Relaxed structures: Na0.5Ag0.5TaO3/Sr0.5Ca0.5Sn0.25Ti0.75O3 on K0.5Ag0.5TaO3(001)

Each layer is strained to the substrate's lattice, and an alloy is one ordered cell. In a superlattice, the layers' middles were held while the interfaces relaxed.

Bulk Na0.5Ag0.5TaO3, strained in its (001) plane, started from a⁻a⁻c⁺ tilts (Na0.5Ag0.5TaO3), relaxed in r2SCAN:
{"group": "P2_1/m", "cell": {"a": 5.598, "b": 7.79, "c": 5.598, "beta": 90.0}, "sites": [["Ag", "2e", 0.0001, 0.75, 0.4936], ["Na", "2e", 0.4975, 0.25, 0.0065], ["O", "2e", 0.0539, 0.75, 0.0296], ["O", "2e", 0.4422, 0.75, 0.4815], ["O", "4f", 0.2309, 0.0398, 0.269], ["O", "4f", 0.2769, 0.0158, 0.7766], ["Ta", "2a", 0, 0, 0], ["Ta", "2d", 0.5, 0, 0.5]]}

Bulk Na0.5Ag0.5TaO3, strained in its (001) plane, started from a⁻a⁻c⁻ tilts (Na0.5Ag0.5TaO3), relaxed in r2SCAN:
{"group": "P2/c", "cell": {"a": 5.598, "b": 5.598, "c": 7.764, "beta": 90.02}, "sites": [["Ag", "2f", 0.5, 0.0046, 0.25], ["Na", "2e", 0, 0.4933, 0.25], ["O", "2e", 0, 0.0687, 0.75], ["O", "2f", 0.5, 0.4303, 0.75], ["O", "4g", 0.2463, 0.254, 0.465], ["O", "4g", 0.247, 0.2534, 0.0351], ["Ta", "2a", 0, 0, 0], ["Ta", "2b", 0.5, 0.5, 0]]}

A superlattice of the two layers (6 Ag, 6 Ca, 5 Na, 72 O, 3 Sn, 7 Sr, 11 Ta and 10 Ti atoms), relaxed in r2SCAN:
120
Lattice="5.598 0 0 0 5.598 0 0.0332 0.0411 46.5384" pbc="T T T"
Ti 2.648 2.798 0.005
Ta 5.515 5.588 0.057
O 4.289 4.134 0.25
O 2.552 2.584 1.922
Ag 5.549 2.759 1.896
O 0.233 0.271 1.954
Na 2.717 5.521 1.979
O 4.316 4.065 3.559
O 4.019 1.216 3.841
Ta 2.705 2.742 3.869
O 1.554 4.356 3.925
Ta 5.509 5.537 3.899
O 1.263 1.51 4.213
Ag 5.547 2.795 5.846
O 3.096 2.928 5.833
O 5.316 5.396 5.843
Na 2.742 5.595 5.833
O 1.293 1.506 7.48
O 1.55 4.347 7.667
Ta 2.799 2.799 7.79
Ta 5.598 5.598 7.79
O 4.048 1.251 7.912
O 4.305 4.092 8.099
O 0.302 0.166 9.737
O 2.475 2.695 9.737
Ag 5.599 2.763 9.737
Na 2.813 5.562 9.737
O 4.305 4.092 11.375
O 4.048 1.251 11.562
Ta 2.799 2.799 11.685
Ta 5.598 5.598 11.685
O 1.55 4.347 11.807
O 1.293 1.506 11.994
Na 2.785 0.036 13.632
Ag 5.597 2.835 13.632
O 3.123 2.903 13.632
O 5.296 5.432 13.632
O 1.285 1.515 15.241
O 1.568 4.368 15.491
Ta 2.721 2.771 15.568
Ta 5.525 5.562 15.572
O 4.04 1.238 15.661
O 4.323 4.081 15.894
O 0.285 0.25 17.504
O 2.517 2.626 17.51
Ag 5.588 2.738 17.502
Na 2.749 5.568 17.471
O 4.338 4.081 19.109
O 4.033 1.223 19.43
Ta 5.544 5.564 19.413
Ta 2.74 2.801 19.492
O 1.615 4.408 19.456
O 1.298 1.525 19.793
O 3.063 3.013 21.387
O 5.414 5.316 21.354
Sr 2.741 0.035 21.486
Ag 5.542 2.797 21.547
O 1.305 1.578 23.08
O 3.986 1.245 23.365
Ti 2.818 2.783 23.438
Sn 5.6 5.587 23.376
O 1.619 4.336 23.468
O 4.329 4.014 23.781
O 2.588 2.551 25.326
Ca 0.082 2.761 25.329
Sr 2.829 5.583 25.338
O 0.184 0.387 25.371
O 4.382 4.091 26.91
O 1.55 4.312 27.119
Ti 5.488 5.554 27.219
Ti 2.668 2.802 27.27
O 4.123 1.289 27.373
O 1.298 1.586 27.566
Sr 2.676 0.029 29.128
Ca 5.401 2.786 29.104
O 5.548 5.195 29.108
O 3.026 3.111 29.152
O 1.227 1.663 30.737
O 3.982 1.259 30.905
Ti 2.812 2.815 31.082
Sn 5.611 5.614 31.082
O 1.641 4.371 31.259
O 4.397 3.966 31.427
O 2.634 2.522 33.027
O 0.081 0.433 33.067
Ca 0.18 2.835 33.077
Sr 2.914 5.6 33.051
O 4.34 4.1 34.644
O 1.51 4.31 34.772
Ti 2.817 2.821 34.946
Ti 5.616 5.62 34.946
O 4.124 1.332 35.12
O 1.294 1.542 35.249
Sr 2.72 0.042 36.841
Ca 5.454 2.807 36.815
O 5.553 5.209 36.825
O 3 3.121 36.865
O 1.232 1.683 38.468
O 3.987 1.269 38.64
Ti 2.825 2.829 38.815
Sn 0.028 5.63 38.815
O 1.657 4.392 38.994
O 4.41 3.976 39.164
O 0.072 0.443 40.806
O 2.611 2.543 40.767
Ca 0.236 2.865 40.816
Sr 2.966 5.609 40.788
O 4.345 4.047 42.391
O 1.515 4.382 42.555
Ti 0.14 0.092 42.699
Ti 2.952 2.834 42.675
O 4.058 1.312 42.822
O 1.221 1.575 43.012
Sr 2.781 0.043 44.611
Ca 5.48 2.865 44.622
O 3.026 3.09 44.611
O 5.493 5.303 44.6
O 1.324 1.568 46.15
O 4.152 1.368 46.396
O 1.553 4.364 46.526
